Relaxed structures from a DFT study of Si on N's site in AlN (P63mc)

They can include metastable forms and reference structures, such as a clean host or a free molecule. Learned potentials proposed many of the starting structures, and made any amorphous part.

A periodic cell (Al80N79Si, net moment 1 μB), relaxed in HSE06:
160
Lattice="-12.4285 0 0 6.2142 -5.3817 9.9579 -1.5536 13.4542 0" pbc="T T T"
Al -12.427 1.81 0.027
Al -9.318 1.793 0.01
Al -6.211 1.787 0
Al -3.115 1.802 0.02
Al -10.87 4.484 -0.001
Al -1.554 4.484 0.009
Al -12.426 7.163 0.012
Al -3.107 7.162 0.011
Al -10.867 9.866 0.015
Al -4.667 9.867 0.017
Al -9.318 12.559 0.011
Al -6.219 12.558 0.016
N -7.766 4.401 1.755
N -9.366 7.209 1.78
N -6.145 7.222 1.759
N -10.881 -0.901 1.89
N -7.764 -0.903 1.905
N -4.663 -0.9 1.91
N -1.547 -0.887 1.894
N -9.32 1.781 1.901
N -6.211 1.781 1.896
N -3.114 1.801 1.915
N 0.002 1.807 1.918
N -10.86 4.491 1.906
N -4.676 4.491 1.906
N -1.554 4.482 1.909
N -3.103 7.168 1.906
N 0.004 7.169 1.907
N -10.872 9.868 1.907
N -7.767 9.857 1.898
N -4.656 9.875 1.907
N -1.552 9.866 1.892
Al -7.746 6.27 2.04
Al -10.878 0.891 2.482
Al -7.766 0.89 2.489
Al -4.662 0.893 2.493
Al -1.553 0.906 2.488
Al -9.303 3.581 2.484
Al -6.234 3.581 2.484
Al -3.118 3.597 2.498
Al 0.009 3.6 2.501
Al -10.851 6.292 2.484
Al -4.678 6.294 2.48
Al -1.551 6.278 2.487
Al -9.321 8.958 2.489
Al -6.208 8.964 2.481
Al -3.105 8.969 2.478
Al 0.001 8.97 2.481
Al -10.879 11.663 2.48
Al -7.768 11.651 2.494
Al -4.652 11.669 2.482
Al -1.556 11.659 2.48
Si -7.767 6.228 4.293
N -9.339 -1.765 4.381
N -6.215 -1.795 4.392
N -3.08 -1.757 4.383
N -0.01 -1.798 4.385
N -7.768 0.873 4.392
N -4.641 0.871 4.39
N -1.551 0.917 4.391
N 1.521 0.87 4.383
N -9.372 3.473 4.387
N -6.188 3.491 4.39
N -3.121 3.601 4.398
N 0.006 3.606 4.4
N -4.637 6.305 4.394
N -1.554 6.28 4.384
N 1.528 6.305 4.397
N -3.099 8.972 4.385
N -0.006 8.977 4.39
N -9.372 9.058 4.397
N -6.157 9.081 4.386
Al -7.77 -0.911 4.98
Al -4.654 -0.912 4.967
Al -1.542 -0.871 4.974
Al 1.535 -0.903 4.967
Al -9.353 1.716 4.976
Al -6.191 1.727 4.981
Al -3.11 1.801 4.973
Al 0.001 1.808 4.972
Al -4.695 4.492 4.98
Al -1.558 4.491 4.969
Al 1.581 4.492 4.981
Al -3.078 7.182 4.98
Al -0.031 7.184 4.981
Al -7.767 9.869 4.988
Al -4.613 9.93 4.973
Al -1.556 9.868 4.972
Al 1.514 9.925 4.983
Al -7.791 4.162 5.116
Al -9.535 7.365 5.148
Al -6.004 7.386 5.116
N -6.215 -3.588 6.895
N -3.097 -3.584 6.873
N 0 -3.597 6.869
N 3.098 -3.575 6.888
N -7.77 -0.905 6.883
N -4.663 -0.908 6.863
N -1.548 -0.892 6.881
N 1.553 -0.906 6.861
N -6.213 1.773 6.879
N -3.109 1.795 6.881
N 0.003 1.799 6.88
N 3.105 1.772 6.876
N -4.677 4.49 6.881
N -1.556 4.496 6.863
N 1.568 4.493 6.882
N -3.103 7.175 6.881
N -0.006 7.177 6.883
N -7.77 4.395 6.985
N -6.164 7.216 6.968
N 3.049 7.222 6.993
Al -3.112 -1.794 7.447
Al 0.01 -1.806 7.443
Al -4.664 0.879 7.45
Al 1.556 0.88 7.448
Al -3.11 3.603 7.441
Al 0 3.607 7.439
Al -7.771 6.267 7.397
Al -6.214 -1.79 7.473
Al 3.101 -1.786 7.479
Al -7.769 0.888 7.476
Al -1.551 0.903 7.458
Al -6.193 3.554 7.514
Al 3.082 3.553 7.516
Al -4.64 6.272 7.507
Al -1.555 6.281 7.475
Al 1.526 6.272 7.518
Al -6.208 9.006 7.52
Al -3.105 8.969 7.471
Al -0.002 8.97 7.476
Al 3.099 9.013 7.53
N -3.129 -1.81 9.33
N 0.024 -1.815 9.327
N -4.676 0.883 9.337
N 1.574 0.879 9.332
N -3.107 3.612 9.331
N 0 3.618 9.326
N -7.769 6.274 9.338
N -4.665 -4.471 9.4
N -1.554 -4.486 9.368
N 1.558 -4.489 9.375
N 4.661 -4.461 9.41
N -6.214 -1.787 9.375
N 3.105 -1.791 9.378
N -1.55 0.896 9.378
N 4.662 0.894 9.375
N -6.198 3.574 9.399
N 3.089 3.573 9.4
N -4.653 6.275 9.393
N -1.554 6.283 9.373
N 1.544 6.277 9.401
Al -1.551 -0.956 9.859
Al -3.146 1.82 9.871
Al 0.049 1.826 9.858
Al 4.66 4.484 9.941
Al -6.224 7.171 9.944
Al 3.115 7.177 9.945
Al 1.548 -0.899 9.956
Al -1.554 4.485 9.95

A periodic cell (Al80N79Si, charge +3, net moment 2 μB), relaxed in HSE06:
160
Lattice="-12.4285 0 0 6.2142 -5.3817 9.9579 -1.5536 13.4542 0" pbc="T T T"
Al -9.305 1.759 0.002
Al -6.215 1.798 0.035
Al -3.104 1.796 0.031
Al -4.651 4.482 0.011
Al -3.092 7.179 0.006
Al -10.869 9.88 -0.001
Al -7.744 9.886 0.012
Al -4.652 9.867 0.009
Al -1.554 9.866 0.009
Al -3.116 12.546 0.012
Al -12.435 12.554 0.002
Al -9.327 12.56 0.032
Al -6.21 12.567 0.024
Al -10.807 6.242 1.447
N -10.864 4.423 1.754
N -9.259 7.198 1.753
N -10.875 -0.909 1.895
N -7.77 -0.899 1.929
N -4.652 -0.892 1.925
N -1.55 -0.912 1.905
N -9.314 1.783 1.903
N -6.212 1.796 1.936
N -3.101 1.795 1.929
N -0.001 1.783 1.889
N -7.763 4.485 1.889
N -4.653 4.484 1.916
N -1.536 4.5 1.9
N -6.193 7.176 1.884
N -3.048 7.169 1.905
N -10.878 9.845 1.897
N -1.518 9.825 1.906
N -7.757 9.865 1.901
N -4.643 9.858 1.905
Al -9.315 3.582 2.447
Al 0.005 3.573 2.449
Al -7.753 6.28 2.445
N 0.236 7.042 2.386
Al -10.874 0.885 2.475
Al -7.761 0.896 2.508
Al -4.658 0.9 2.514
Al -1.552 0.885 2.488
Al -6.21 3.587 2.502
Al -3.099 3.587 2.496
Al -4.645 6.281 2.475
Al -9.311 8.972 2.456
Al -6.202 8.967 2.481
Al -3.093 8.965 2.499
Al -10.879 11.657 2.491
Al -7.761 11.662 2.492
Al -4.657 11.654 2.497
Al -1.547 11.653 2.483
Al -1.551 6.249 2.561
Al 0.028 8.99 2.565
Si 1.196 6.482 3.828
N -9.333 -1.794 4.387
N -6.208 -1.781 4.395
N -3.112 -1.797 4.399
N -0.013 -1.759 4.379
N -7.755 0.902 4.431
N -4.667 0.909 4.45
N -1.568 0.895 4.39
N 1.552 0.897 4.375
N -9.332 3.581 4.354
N -6.229 3.586 4.428
N -3.108 3.597 4.4
N -0.039 3.558 4.357
N -7.776 6.293 4.352
N -4.695 6.282 4.371
N -9.323 9.022 4.362
N -6.222 8.968 4.381
N -3.112 8.974 4.402
N -1.654 6.291 4.451
N -0.058 9.058 4.454
Al -7.776 -0.912 4.957
Al -4.657 -0.904 4.975
Al -1.565 -0.89 4.966
Al 1.55 -0.891 4.978
Al -9.327 1.778 4.954
Al -6.216 1.799 5.006
Al -3.097 1.807 4.972
Al -0.012 1.76 4.96
Al 1.522 4.281 5.01
Al -7.794 4.501 4.954
Al -4.662 4.499 4.957
Al -1.566 4.486 5.004
Al -6.218 7.182 4.971
Al -3.209 7.191 5.007
Al -9.17 7.307 5.012
Al -7.751 9.893 4.965
Al -4.674 9.864 4.975
Al 1.543 9.893 5.015
Al -1.617 9.956 5.01
Al -0.418 7.423 5.242
N -7.796 4.507 6.848
N -6.227 -3.61 6.86
N -3.11 -3.611 6.869
N -0.011 -3.579 6.901
N 3.097 -3.589 6.903
N -7.783 -0.922 6.853
N -4.654 -0.924 6.902
N -1.543 -0.901 6.861
N 1.554 -0.892 6.88
N -3.081 1.805 6.899
N 0.018 1.809 6.856
N 3.09 1.813 6.852
N -4.649 4.517 6.852
N -1.542 4.5 6.888
N 1.544 4.502 6.856
N -9.35 7.18 6.857
N -6.234 7.169 6.871
N -3.118 7.183 6.898
N -0.055 7.211 7.001
N -6.2 1.792 7.073
Al -6.242 -1.825 7.429
Al -3.07 -1.831 7.431
Al -7.858 0.841 7.402
Al -4.575 0.848 7.396
Al -1.506 0.884 7.427
Al -3.103 3.624 7.436
Al -6.216 3.704 7.399
Al 0.006 -1.784 7.483
Al 3.094 -1.798 7.482
Al 1.551 0.899 7.466
Al -0.008 3.589 7.48
Al 3.106 3.596 7.472
Al -7.785 6.288 7.478
Al -4.673 6.301 7.483
Al -1.6 6.268 7.547
Al 1.528 6.291 7.478
Al -6.221 8.964 7.464
Al -3.112 8.972 7.494
Al 3.092 8.979 7.488
Al -0.01 9.024 7.554
Al -6.243 1.818 9.23
N -6.253 -1.836 9.32
N -3.056 -1.837 9.322
N -1.487 0.879 9.316
N 4.642 0.872 9.324
N -6.207 3.63 9.321
N -3.093 3.642 9.325
N -4.661 -4.489 9.364
N -1.539 -4.495 9.387
N 1.555 -4.469 9.423
N 4.647 -4.503 9.375
N 0.017 -1.798 9.379
N 3.112 -1.796 9.381
N 1.584 0.895 9.368
N 0.01 3.589 9.368
N 3.117 3.585 9.363
N -7.777 6.273 9.369
N -4.663 6.283 9.377
N -1.558 6.287 9.416
N 1.548 6.274 9.368
N -4.625 0.88 9.464
Al -4.654 -1.088 9.808
Al -2.936 1.883 9.81
Al -1.528 -0.909 9.943
Al 0.046 1.794 9.949
Al -6.228 -3.626 9.951
Al 4.659 -0.908 9.956

A periodic cell (Al80N79Si, charge +4, net moment 1 μB), relaxed in HSE06:
160
Lattice="-12.4285 0 0 6.2142 -5.3817 9.9579 -1.5536 13.4542 0" pbc="T T T"
Al -9.305 1.756 0.001
Al -4.659 4.476 0.011
Al -10.867 9.887 -0.001
Al -7.75 9.88 0.032
Al -4.661 9.87 0.02
Al -1.56 9.876 0.005
Al -3.116 12.549 0.02
Al -9.324 12.561 0.046
Al -6.211 12.565 0.045
Al -6.225 1.801 0.058
Al -3.098 1.8 0.057
Al -10.81 6.242 1.524
N -10.872 4.42 1.773
N -9.28 7.193 1.797
N -10.872 -0.907 1.893
N -7.77 -0.896 1.937
N -4.66 -0.894 1.942
N -1.56 -0.907 1.909
N -9.313 1.781 1.903
N -3.104 1.795 1.947
N -0.003 1.771 1.889
N -7.767 4.484 1.895
N -4.659 4.481 1.918
N -1.547 4.478 1.887
N -6.213 7.172 1.897
N -3.102 7.185 1.895
N -1.537 9.845 1.901
N -10.883 9.853 1.897
N -7.772 9.86 1.921
N -4.658 9.862 1.915
N -6.219 1.797 1.951
N 0.128 7.07 2.263
Al -9.315 3.576 2.447
Al 0.003 3.551 2.442
Al -1.613 6.25 2.377
Al -10.871 0.884 2.477
Al -7.765 0.896 2.522
Al -4.665 0.899 2.525
Al -1.555 0.884 2.498
Al -6.217 3.586 2.51
Al -3.111 3.582 2.499
Al -7.77 6.275 2.452
Al -4.673 6.273 2.465
Al -9.33 8.966 2.465
Al -6.215 8.966 2.488
Al -3.105 8.985 2.484
Al 0.011 9.015 2.538
Al -10.878 11.664 2.497
Al -7.768 11.66 2.505
Al -4.663 11.658 2.505
Al -1.553 11.672 2.476
Si 0.5 6.299 3.826
N -9.324 -1.779 4.393
N -6.216 -1.794 4.408
N -3.113 -1.803 4.407
N -0.021 -1.718 4.372
N -7.753 0.91 4.442
N -1.574 0.903 4.398
N 1.558 0.901 4.379
N -0.028 3.534 4.361
N -9.329 3.59 4.356
N -6.222 3.593 4.436
N -3.093 3.616 4.405
N -7.807 6.288 4.363
N -4.649 6.28 4.368
N -1.337 6.284 4.381
N -9.361 8.978 4.371
N -6.224 8.957 4.387
N -3.088 8.971 4.391
N -0.064 9.137 4.425
N -4.668 0.909 4.458
Al -7.771 -0.901 4.972
Al -4.661 -0.907 4.985
Al -1.577 -0.876 4.974
Al 1.555 -0.881 4.98
Al -0.008 1.739 4.973
Al -9.325 1.781 4.966
Al -6.213 1.802 5.021
Al -3.101 1.808 4.983
Al 1.534 4.277 5.008
Al -1.537 4.435 5.022
Al -7.79 4.493 4.967
Al -4.656 4.493 4.971
Al -6.212 7.176 4.97
Al -3.177 7.208 4.98
Al -9.182 7.296 5.049
Al -7.764 9.876 4.967
Al -4.678 9.86 4.977
Al 1.546 9.918 5.018
Al -1.628 10.016 4.989
Al -0.438 7.668 5.404
N -6.227 -3.618 6.861
N -3.098 -3.621 6.867
N 0.011 -3.598 6.883
N 3.097 -3.586 6.909
N -7.78 -0.916 6.869
N -4.652 -0.924 6.91
N -1.544 -0.905 6.869
N 1.553 -0.894 6.882
N -3.084 1.804 6.907
N 0.012 1.807 6.866
N 3.088 1.815 6.865
N -7.792 4.505 6.858
N -4.643 4.512 6.86
N -1.537 4.503 6.891
N 1.539 4.51 6.852
N -9.352 7.174 6.872
N -6.219 7.162 6.865
N -3.067 7.169 6.851
N -6.2 1.792 7.081
N -0.037 7.238 7.077
Al -6.237 -1.828 7.433
Al -3.072 -1.834 7.439
Al -4.581 0.849 7.419
Al -7.851 0.85 7.418
Al -1.515 0.882 7.443
Al -6.213 3.695 7.416
Al 0.006 -1.785 7.484
Al 3.096 -1.791 7.485
Al 1.546 0.896 7.469
Al -3.101 3.616 7.454
Al -0.004 3.583 7.492
Al 3.104 3.601 7.475
Al -7.773 6.284 7.484
Al -4.654 6.296 7.472
Al 1.537 6.287 7.505
Al -6.216 8.96 7.463
Al -3.098 8.968 7.49
Al 3.092 8.983 7.5
Al -1.579 6.257 7.577
Al 0.01 9.061 7.632
N -6.248 -1.84 9.324
N -3.062 -1.839 9.33
N -1.502 0.879 9.332
Al -6.242 1.82 9.293
N -6.21 3.634 9.334
N -3.094 3.634 9.34
N -4.658 -4.491 9.36
N -1.534 -4.501 9.379
N 4.643 -4.5 9.382
N 0.01 -1.805 9.378
N 3.104 -1.801 9.382
N 1.566 0.891 9.37
N 4.633 0.876 9.352
N 0.005 3.588 9.379
N 3.107 3.594 9.365
N -7.775 6.281 9.37
N -4.651 6.289 9.365
N -1.559 6.281 9.435
N 1.547 6.274 9.386
N 1.554 -4.46 9.472
N -4.629 0.88 9.495
Al -4.655 -1.076 9.824
Al -2.957 1.874 9.842
Al -1.535 -0.912 9.947
Al 4.656 -0.926 9.935
Al 3.093 1.806 9.939
Al -6.223 -3.631 9.951
Al 0.029 1.791 9.956
Al -6.213 7.174 9.957

A periodic cell (Al80N79Si, charge +5), relaxed in HSE06:
160
Lattice="-12.4285 0 0 6.2142 -5.3817 9.9579 -1.5536 13.4542 0" pbc="T T T"
Al -9.312 1.772 0.003
Al -6.219 1.787 0.017
Al -4.665 4.471 0.001
Al -4.655 9.875 0.018
Al -6.208 12.571 0.021
Al -12.441 1.773 0.063
Al -3.14 1.811 0.073
Al -1.565 9.854 0.057
Al -12.427 12.565 0.053
Al -3.122 12.556 0.064
Al -10.897 6.255 1.679
N -10.878 4.439 1.818
N -0.02 7.197 1.826
N -10.867 -0.893 1.93
N -7.786 -0.89 1.886
N -4.65 -0.878 1.919
N -9.325 1.798 1.898
N -6.216 1.793 1.924
N 0.002 1.794 1.945
N -7.771 4.49 1.894
N -4.655 4.467 1.908
N -1.544 4.48 1.9
N -6.2 7.175 1.912
N -3.084 7.174 1.891
N -10.871 9.871 1.887
N -7.763 9.882 1.914
N -4.654 9.869 1.918
N -1.544 9.858 1.934
N -1.553 -0.894 1.952
N -3.112 1.799 1.957
N -9.39 7.137 2.296
Al -7.708 6.25 2.405
Al -4.611 6.254 2.43
Al -9.319 9.04 2.405
Al -6.197 8.98 2.448
Al -7.77 11.72 2.439
Al -10.869 0.898 2.511
Al -7.775 0.904 2.487
Al -4.661 0.912 2.526
Al -1.56 0.901 2.53
Al -9.324 3.583 2.462
Al -6.211 3.581 2.489
Al -3.097 3.585 2.514
Al 0.002 3.591 2.486
Al -1.534 6.272 2.462
Al -3.099 8.964 2.491
Al 0.007 8.968 2.476
Al -10.876 11.671 2.501
Al -4.66 11.666 2.507
Al -1.548 11.661 2.506
Si -9.596 7.023 4.075
N -6.223 -1.711 4.348
N -4.585 6.242 4.338
N -9.299 -1.835 4.398
N -3.12 -1.8 4.411
N 0.012 -1.8 4.399
N -7.776 0.916 4.392
N 1.564 0.896 4.402
N -9.317 3.625 4.369
N -6.243 3.633 4.402
N -3.085 3.583 4.441
N 0.031 3.62 4.388
N -1.489 6.283 4.372
N -7.888 6.399 4.437
N -9.281 8.811 4.436
N -6.247 8.95 4.379
N -3.103 8.958 4.391
N 0.041 8.959 4.376
N -4.657 0.929 4.454
N -1.558 0.908 4.452
Al -6.051 7.146 4.827
Al -7.716 10.021 4.821
Al -7.795 -0.867 4.973
Al -4.646 -0.869 4.978
Al -1.542 -0.911 4.974
Al 1.561 -0.906 4.986
Al -9.323 1.793 4.977
Al -6.235 1.816 4.982
Al -3.1 1.799 5.03
Al 0.017 1.791 4.98
Al 1.578 4.372 5.038
Al -7.793 4.499 5.019
Al -4.653 4.466 4.964
Al -1.528 4.495 4.983
Al -3.062 7.176 4.967
Al -0.064 7.251 5.032
Al -4.64 9.867 4.977
Al -1.552 9.874 4.974
Al 1.552 9.854 5.032
Al -8.102 7.885 5.868
N -6.375 7.202 6.756
N -7.831 9.71 6.753
N -3.121 -3.614 6.867
N 0.001 -3.606 6.869
N 3.088 -3.588 6.908
N -7.78 -0.923 6.863
N -4.688 -0.946 6.895
N -1.548 -0.922 6.871
N 1.549 -0.897 6.883
N -6.234 1.789 6.902
N 0.019 1.817 6.877
N 3.099 1.802 6.871
N -7.785 4.476 6.897
N -4.694 4.514 6.858
N -1.537 4.507 6.876
N 1.567 4.514 6.881
N -3.125 7.168 6.861
N 0.026 7.177 6.879
N -3.127 1.788 7.09
N -9.268 7.209 7.065
Al -6.261 -1.844 7.428
Al -3.09 -1.819 7.446
Al -4.743 0.837 7.436
Al -1.469 0.846 7.425
Al -7.801 0.876 7.449
Al -3.115 3.693 7.424
Al -4.688 6.297 7.441
Al 0.01 -1.814 7.471
Al 3.083 -1.786 7.487
Al 1.559 0.892 7.47
Al -6.224 3.589 7.458
Al 0 3.6 7.485
Al 3.103 3.568 7.5
Al -1.554 6.291 7.484
Al 1.573 6.295 7.502
Al -6.19 8.985 7.504
Al -3.102 8.965 7.467
Al -0.019 8.981 7.507
Al -7.791 6.163 7.65
Al 2.985 9.01 7.656
N -6.247 -1.857 9.314
N -3.089 -1.824 9.336
N 4.632 0.871 9.339
Al -3.078 1.816 9.307
N -6.227 3.617 9.347
N -4.693 6.302 9.329
N -4.68 -4.49 9.369
N -1.554 -4.487 9.36
N 1.552 -4.482 9.389
N 0 -1.807 9.371
N 3.098 -1.804 9.379
N -1.521 0.879 9.359
N 1.55 0.89 9.375
N -3.113 3.64 9.354
N 0 3.594 9.383
N 3.106 3.588 9.385
N -1.553 6.294 9.376
N 1.554 6.282 9.391
N 4.637 -4.47 9.479
N -4.678 0.878 9.522
N -7.762 6.267 9.474
Al -4.671 -1.044 9.867
Al -1.547 -0.924 9.938
Al -6.329 1.85 9.877
Al 0.02 1.799 9.943
Al -4.685 4.514 9.937
Al -1.539 4.51 9.947
Al -3.121 7.186 9.944
Al 4.645 -0.919 9.952
Al 3.095 1.785 9.952

A periodic cell (Al80N79Si, charge +4, net moment 1 μB), relaxed in HSE06:
160
Lattice="-12.4285 0 0 6.2142 -5.3817 9.9579 -1.5536 13.4542 0" pbc="T T T"
Al -6.205 1.784 0.02
Al -4.66 4.482 0.01
Al -1.569 4.477 0
Al -3.131 7.179 0.002
Al -10.876 9.891 0.003
Al -7.753 9.881 0.012
Al -4.656 9.876 0.026
Al -1.564 9.886 0.033
Al -12.414 12.565 0.036
Al -9.31 12.558 0.009
Al -6.203 12.566 0.035
Al -3.109 12.564 0.048
Al -12.425 1.777 0.051
Al -3.123 1.812 0.064
Al -10.932 6.251 1.53
N -10.87 4.429 1.78
N -0.035 7.2 1.803
N -10.862 -0.899 1.919
N -7.761 -0.903 1.906
N -4.649 -0.887 1.93
N -1.549 -0.892 1.943
N -9.31 1.777 1.89
N -6.205 1.791 1.926
N 0.008 1.792 1.938
N -7.765 4.479 1.886
N -4.657 4.486 1.919
N -1.547 4.49 1.904
N -6.212 7.19 1.897
N -3.103 7.178 1.901
N -10.86 9.857 1.9
N -7.775 9.852 1.91
N -4.657 9.869 1.921
N -1.543 9.864 1.919
N -3.109 1.806 1.955
N -9.439 7.074 2.265
Al -9.316 3.556 2.444
Al -7.7 6.252 2.377
Al -10.863 0.89 2.498
Al -7.758 0.889 2.493
Al -4.653 0.905 2.529
Al -1.556 0.902 2.52
Al -6.203 3.578 2.492
Al -3.1 3.594 2.514
Al 0.003 3.59 2.466
Al -4.643 6.278 2.469
Al -1.545 6.282 2.458
Al -9.327 9.019 2.54
Al -6.208 8.988 2.487
Al -3.099 8.973 2.493
Al 0.013 8.973 2.47
Al -10.868 11.668 2.501
Al -7.759 11.679 2.487
Al -4.654 11.665 2.513
Al -1.543 11.664 2.499
Si -9.811 6.302 3.829
N -9.317 -1.773 4.397
N -3.103 -1.794 4.417
N 0.014 -1.789 4.395
N -6.179 -1.715 4.389
N -7.751 0.901 4.397
N -1.561 0.909 4.445
N 1.559 0.9 4.394
N -9.288 3.538 4.364
N -6.223 3.615 4.402
N -3.088 3.604 4.44
N 0.015 3.598 4.369
N -7.975 6.289 4.384
N -4.666 6.283 4.371
N -1.508 6.296 4.369
N -6.223 8.972 4.394
N -3.088 8.966 4.393
N 0.044 8.986 4.377
N -9.254 9.143 4.426
N -4.64 0.935 4.459
Al -7.764 -0.882 4.977
Al -4.63 -0.865 4.991
Al -1.538 -0.906 4.974
Al 1.557 -0.89 4.986
Al -9.307 1.744 4.98
Al -6.22 1.808 4.986
Al -3.093 1.815 5.025
Al 0.011 1.784 4.969
Al 1.581 4.284 5.017
Al -7.777 4.437 5.022
Al -4.66 4.495 4.972
Al -1.524 4.503 4.976
Al -6.139 7.209 4.982
Al -3.103 7.183 4.974
Al -4.635 9.866 4.982
Al -1.55 9.891 4.978
Al 1.563 9.926 5.024
Al -7.686 10.011 4.982
Al -0.137 7.308 5.058
Al -8.881 7.673 5.406
N -6.223 -3.611 6.873
N -3.102 -3.614 6.873
N 0.022 -3.602 6.875
N 3.117 -3.576 6.915
N -7.772 -0.897 6.874
N -4.66 -0.912 6.915
N -1.531 -0.92 6.871
N 1.556 -0.888 6.886
N -6.231 1.81 6.909
N 0.024 1.82 6.869
N 3.101 1.813 6.872
N -7.777 4.508 6.891
N -4.671 4.515 6.862
N -1.522 4.512 6.866
N 1.575 4.516 6.86
N -6.245 7.173 6.854
N -3.092 7.168 6.868
N 0.036 7.183 6.881
N -3.111 1.797 7.086
N -9.282 7.24 7.079
Al -3.076 -1.824 7.438
Al -1.461 0.848 7.421
Al -7.801 0.89 7.448
Al -4.732 0.862 7.427
Al -3.1 3.7 7.422
Al -6.242 -1.807 7.455
Al 0.024 -1.812 7.474
Al 3.099 -1.775 7.49
Al 1.565 0.9 7.471
Al -6.213 3.622 7.456
Al 0.009 3.604 7.48
Al 3.118 3.589 7.497
Al -4.656 6.3 7.473
Al -1.541 6.29 7.495
Al 1.572 6.292 7.513
Al -6.211 8.973 7.486
Al -3.089 8.964 7.47
Al 0.016 8.994 7.514
Al -7.737 6.262 7.575
Al 3.09 9.062 7.631
N -6.25 -1.831 9.341
N -3.068 -1.834 9.328
N 4.616 0.885 9.338
Al -3.067 1.823 9.298
N -6.22 3.64 9.342
N -3.103 3.638 9.341
N -4.664 -4.487 9.376
N -1.532 -4.497 9.366
N 1.566 -4.485 9.396
N 0.013 -1.807 9.374
N 3.101 -1.794 9.386
N -1.517 0.876 9.356
N 1.547 0.897 9.373
N 0.006 3.598 9.371
N 3.108 3.596 9.383
N -7.758 6.289 9.432
N -4.658 6.293 9.364
N -1.536 6.285 9.382
N 1.558 6.281 9.394
N 4.651 -4.462 9.471
N -4.685 0.888 9.5
Al -4.655 -1.065 9.832
Al -6.359 1.881 9.848
Al -1.536 -0.929 9.933
Al 0.021 1.81 9.942
Al -3.084 -3.626 9.95

A periodic cell (Al80N79Si, charge +3, net moment 2 μB), relaxed in HSE06:
160
Lattice="-12.4285 0 0 6.2142 -5.3817 9.9579 -1.5536 13.4542 0" pbc="T T T"
Al -9.31 1.76 0.007
Al -6.219 1.799 0.04
Al -3.108 1.797 0.036
Al -4.656 4.483 0.016
Al -1.56 4.474 0.003
Al -3.097 7.179 0.011
Al -10.873 9.881 0.004
Al -7.748 9.887 0.017
Al -4.656 9.868 0.014
Al -1.558 9.867 0.014
Al -3.121 12.547 0.017
Al -12.439 12.556 0.006
Al -9.331 12.561 0.037
Al -6.215 12.568 0.029
Al -10.812 6.243 1.453
N -10.868 4.424 1.759
N -9.263 7.199 1.758
N -10.879 -0.908 1.9
N -7.774 -0.898 1.934
N -4.657 -0.891 1.93
N -1.555 -0.911 1.91
N -9.318 1.784 1.908
N -6.217 1.797 1.941
N -3.106 1.796 1.934
N -0.006 1.784 1.894
N -7.767 4.486 1.894
N -4.658 4.485 1.921
N -1.541 4.501 1.905
N -6.197 7.176 1.889
N -3.053 7.17 1.91
N -10.883 9.846 1.902
N -1.522 9.826 1.911
N -7.762 9.866 1.906
N -4.647 9.859 1.91
N 0.231 7.043 2.392
Al -10.879 0.886 2.48
Al -7.766 0.897 2.513
Al -4.663 0.901 2.519
Al -1.556 0.886 2.493
Al -9.319 3.583 2.452
Al -6.215 3.588 2.507
Al -3.104 3.589 2.501
Al 0 3.574 2.454
Al -7.758 6.281 2.45
Al -4.649 6.282 2.48
Al -9.316 8.973 2.461
Al -6.207 8.968 2.486
Al -3.098 8.966 2.504
Al -10.883 11.658 2.496
Al -7.765 11.663 2.497
Al -4.662 11.655 2.502
Al -1.552 11.654 2.488
Al -1.556 6.25 2.566
Al 0.024 8.99 2.57
Si 1.192 6.483 3.834
N -9.337 -1.793 4.392
N -6.213 -1.78 4.4
N -3.117 -1.796 4.404
N -0.017 -1.758 4.384
N -7.76 0.903 4.436
N -1.572 0.896 4.395
N 1.547 0.898 4.38
N -9.336 3.582 4.358
N -6.234 3.587 4.433
N -3.112 3.598 4.405
N -0.044 3.559 4.362
N -7.781 6.294 4.357
N -4.7 6.283 4.376
N -9.327 9.023 4.367
N -6.226 8.969 4.386
N -3.117 8.975 4.407
N -4.672 0.91 4.455
N -1.659 6.292 4.456
N -0.063 9.059 4.459
Al -7.781 -0.911 4.962
Al -4.662 -0.903 4.98
Al -1.569 -0.889 4.971
Al 1.545 -0.89 4.982
Al -9.332 1.779 4.959
Al -6.221 1.8 5.011
Al -3.101 1.808 4.977
Al -0.016 1.761 4.964
Al 1.518 4.282 5.015
Al -7.799 4.502 4.959
Al -4.667 4.5 4.962
Al -1.57 4.487 5.009
Al -6.223 7.183 4.975
Al -3.214 7.192 5.012
Al -9.174 7.308 5.017
Al -7.755 9.894 4.97
Al -4.679 9.865 4.98
Al 1.539 9.893 5.02
Al -1.622 9.957 5.015
Al -0.422 7.424 5.247
N -6.231 -3.609 6.865
N -3.115 -3.61 6.874
N -0.016 -3.578 6.906
N 3.092 -3.588 6.908
N -7.788 -0.921 6.858
N -4.659 -0.923 6.907
N -1.548 -0.9 6.866
N 1.55 -0.891 6.885
N -3.085 1.806 6.904
N 0.013 1.81 6.861
N 3.085 1.814 6.857
N -7.801 4.508 6.853
N -4.654 4.518 6.857
N -1.547 4.501 6.893
N 1.539 4.503 6.861
N -9.355 7.181 6.862
N -6.239 7.17 6.876
N -3.123 7.184 6.902
N -0.059 7.212 7.006
N -6.204 1.793 7.078
Al -6.247 -1.824 7.434
Al -3.074 -1.83 7.436
Al -7.863 0.842 7.407
Al -4.58 0.849 7.401
Al -1.511 0.885 7.432
Al -3.108 3.625 7.441
Al -6.221 3.705 7.404
Al 0.001 -1.783 7.488
Al 3.089 -1.797 7.487
Al 1.547 0.9 7.471
Al -0.013 3.59 7.485
Al 3.101 3.597 7.477
Al -7.789 6.289 7.483
Al -4.678 6.302 7.488
Al 1.523 6.292 7.483
Al -6.226 8.965 7.469
Al -3.117 8.973 7.499
Al 3.087 8.98 7.493
Al -1.604 6.269 7.552
Al -0.015 9.025 7.559
Al -6.248 1.819 9.235
N -6.257 -1.835 9.325
N -3.061 -1.836 9.327
N -1.491 0.88 9.321
N 4.638 0.873 9.329
N -6.211 3.631 9.326
N -3.098 3.643 9.33
N -4.665 -4.488 9.369
N -1.544 -4.494 9.392
N 1.55 -4.468 9.428
N 4.642 -4.502 9.38
N 0.012 -1.797 9.384
N 3.108 -1.796 9.386
N 1.58 0.896 9.373
N 0.005 3.59 9.373
N 3.113 3.586 9.368
N -7.781 6.274 9.374
N -4.668 6.284 9.382
N -1.563 6.288 9.421
N 1.543 6.275 9.373
N -4.63 0.881 9.47
Al -4.658 -1.087 9.813
Al -2.941 1.884 9.815
Al -1.533 -0.908 9.948
Al -6.232 -3.625 9.956
Al 0.041 1.795 9.954
